Relaxed structures from a DFT study of CH2NH adsorbed on Al-terminated θ-CuAl2(001)

They can include metastable forms and reference structures, such as a clean host or a free molecule. Learned potentials proposed many of the starting structures, and made any amorphous part.

A slab (Al64CCu24H3N), relaxed in rev-vdW-DF2 with the first 48 atoms held:
93
Lattice="12.0884 0 0 0 12.0884 0 0 0 22.5" pbc="T T F"
Al 3.979 0.957 6
Al 10.023 0.957 6
Al 0.957 2.065 6
Al 7.001 2.065 6
Al 5.088 3.979 6
Al 11.132 3.979 6
Al 2.065 5.088 6
Al 8.11 5.088 6
Al 3.979 7.001 6
Al 10.023 7.001 6
Al 0.957 8.11 6
Al 7.001 8.11 6
Al 5.088 10.023 6
Al 11.132 10.023 6
Al 2.065 11.132 6
Al 8.11 11.132 6
Cu 0 0 7.218
Cu 6.044 0 7.218
Cu 3.022 3.022 7.218
Cu 9.066 3.022 7.218
Cu 0 6.044 7.218
Cu 6.044 6.044 7.218
Cu 3.022 9.066 7.218
Cu 9.066 9.066 7.218
Al 2.065 0.957 8.435
Al 8.11 0.957 8.435
Al 5.088 2.065 8.435
Al 11.132 2.065 8.435
Al 0.957 3.979 8.435
Al 7.001 3.979 8.435
Al 3.979 5.088 8.435
Al 10.023 5.088 8.435
Al 2.065 7.001 8.435
Al 8.11 7.001 8.435
Al 5.088 8.11 8.435
Al 11.132 8.11 8.435
Al 0.957 10.023 8.435
Al 7.001 10.023 8.435
Al 3.979 11.132 8.435
Al 10.023 11.132 8.435
Cu 0 0 9.653
Cu 6.044 0 9.653
Cu 3.022 3.022 9.653
Cu 9.066 3.022 9.653
Cu 0 6.044 9.653
Cu 6.044 6.044 9.653
Cu 3.022 9.066 9.653
Cu 9.066 9.066 9.653
Al 3.949 0.926 10.835
Al 10.019 0.932 10.82
Al 0.932 2.096 10.761
Al 7.003 2.08 10.82
Al 5.103 3.981 10.82
Al 11.138 3.985 10.826
Al 2.071 5.101 10.822
Al 8.129 5.107 10.802
Al 3.954 6.997 10.82
Al 10.031 7.009 10.848
Al 0.947 8.13 10.809
Al 7.007 8.116 10.826
Al 5.118 9.999 10.761
Al 11.152 10.013 10.809
Al 8.123 11.137 10.822
Al 2.046 11.113 10.915
Cu 6.044 0.026 12.137
Cu 3.048 3.022 12.137
Cu 9.088 3.007 12.12
Cu 6.029 6.066 12.119
Cu 12.075 6.054 12.131
Cu 3.004 9.078 12.116
Cu 9.076 9.053 12.131
Cu 0.012 12.07 12.116
Al 5.229 2.207 13.045
Al 8.192 0.89 13.09
Al 2.005 1.037 13.072
Al 11.184 2.083 13.097
Al 0.941 3.959 13.107
Al 7.07 4.048 13.147
Al 9.983 5.107 13.108
Al 3.913 5.17 13.09
Al 2.044 7.021 13.133
Al 8.13 6.961 13.108
Al 5.105 8.162 13.097
Al 11.265 8.243 13.075
Al 6.981 10.008 13.107
Al 4.059 11.071 13.071
Al 10.043 11.11 13.133
Al 1.014 10.08 13.416
N 2.897 11.963 14.385
C 1.919 10.985 14.995
H 3.422 0.4 15.099
H 2.461 10.261 15.628
H 1.196 11.525 15.628

A slab (Al64CCu24H3N), relaxed in rev-vdW-DF2 with the first 48 atoms held:
93
Lattice="12.0884 0 0 0 12.0884 0 0 0 22.5" pbc="T T F"
Al 3.979 0.957 6
Al 10.023 0.957 6
Al 0.957 2.065 6
Al 7.001 2.065 6
Al 5.088 3.979 6
Al 11.132 3.979 6
Al 2.065 5.088 6
Al 8.11 5.088 6
Al 3.979 7.001 6
Al 10.023 7.001 6
Al 0.957 8.11 6
Al 7.001 8.11 6
Al 5.088 10.023 6
Al 11.132 10.023 6
Al 2.065 11.132 6
Al 8.11 11.132 6
Cu 0 0 7.218
Cu 6.044 0 7.218
Cu 3.022 3.022 7.218
Cu 9.066 3.022 7.218
Cu 0 6.044 7.218
Cu 6.044 6.044 7.218
Cu 3.022 9.066 7.218
Cu 9.066 9.066 7.218
Al 2.065 0.957 8.435
Al 8.11 0.957 8.435
Al 5.088 2.065 8.435
Al 11.132 2.065 8.435
Al 0.957 3.979 8.435
Al 7.001 3.979 8.435
Al 3.979 5.088 8.435
Al 10.023 5.088 8.435
Al 2.065 7.001 8.435
Al 8.11 7.001 8.435
Al 5.088 8.11 8.435
Al 11.132 8.11 8.435
Al 0.957 10.023 8.435
Al 7.001 10.023 8.435
Al 3.979 11.132 8.435
Al 10.023 11.132 8.435
Cu 0 0 9.653
Cu 6.044 0 9.653
Cu 3.022 3.022 9.653
Cu 9.066 3.022 9.653
Cu 0 6.044 9.653
Cu 6.044 6.044 9.653
Cu 3.022 9.066 9.653
Cu 9.066 9.066 9.653
Al 3.992 0.959 10.809
Al 9.998 0.951 10.828
Al 0.935 2.095 10.8
Al 11.13 3.979 10.825
Al 2.09 5.08 10.803
Al 8.148 5.117 10.774
Al 3.973 6.979 10.79
Al 10.043 6.997 10.828
Al 6.987 8.136 10.797
Al 5.089 10.009 10.805
Al 11.151 10.001 10.807
Al 2.088 11.141 10.813
Al 8.113 11.132 10.825
Al 6.949 2.085 10.859
Al 5.082 3.978 10.859
Al 0.962 8.098 10.869
Cu 12.073 0.005 12.108
Cu 3.051 3.006 12.127
Cu 6.058 6.092 12.057
Cu 2.998 9.007 12.145
Cu 9.064 9.053 12.115
Cu 6.033 12.074 12.133
Cu 9.01 3.018 12.172
Cu 0.052 6.045 12.154
Al 6.962 4.039 13.047
Al 8.174 0.842 13.081
Al 2.018 0.913 13.075
Al 11.163 2.114 13.1
Al 0.959 3.946 13.117
Al 10.016 5.118 13.119
Al 2.325 6.735 13.077
Al 8.146 6.962 13.084
Al 5.089 8.099 13.129
Al 11.156 8.139 13.121
Al 0.908 10.003 13.111
Al 6.961 9.957 13.104
Al 3.921 11.061 13.097
Al 10.034 11.105 13.129
Al 4.237 4.877 13.347
Al 4.65 1.571 13.428
N 5.64 3.981 14.508
C 5.279 2.62 15.031
H 5.936 4.605 15.273
H 6.148 2.152 15.524
H 4.471 2.703 15.779
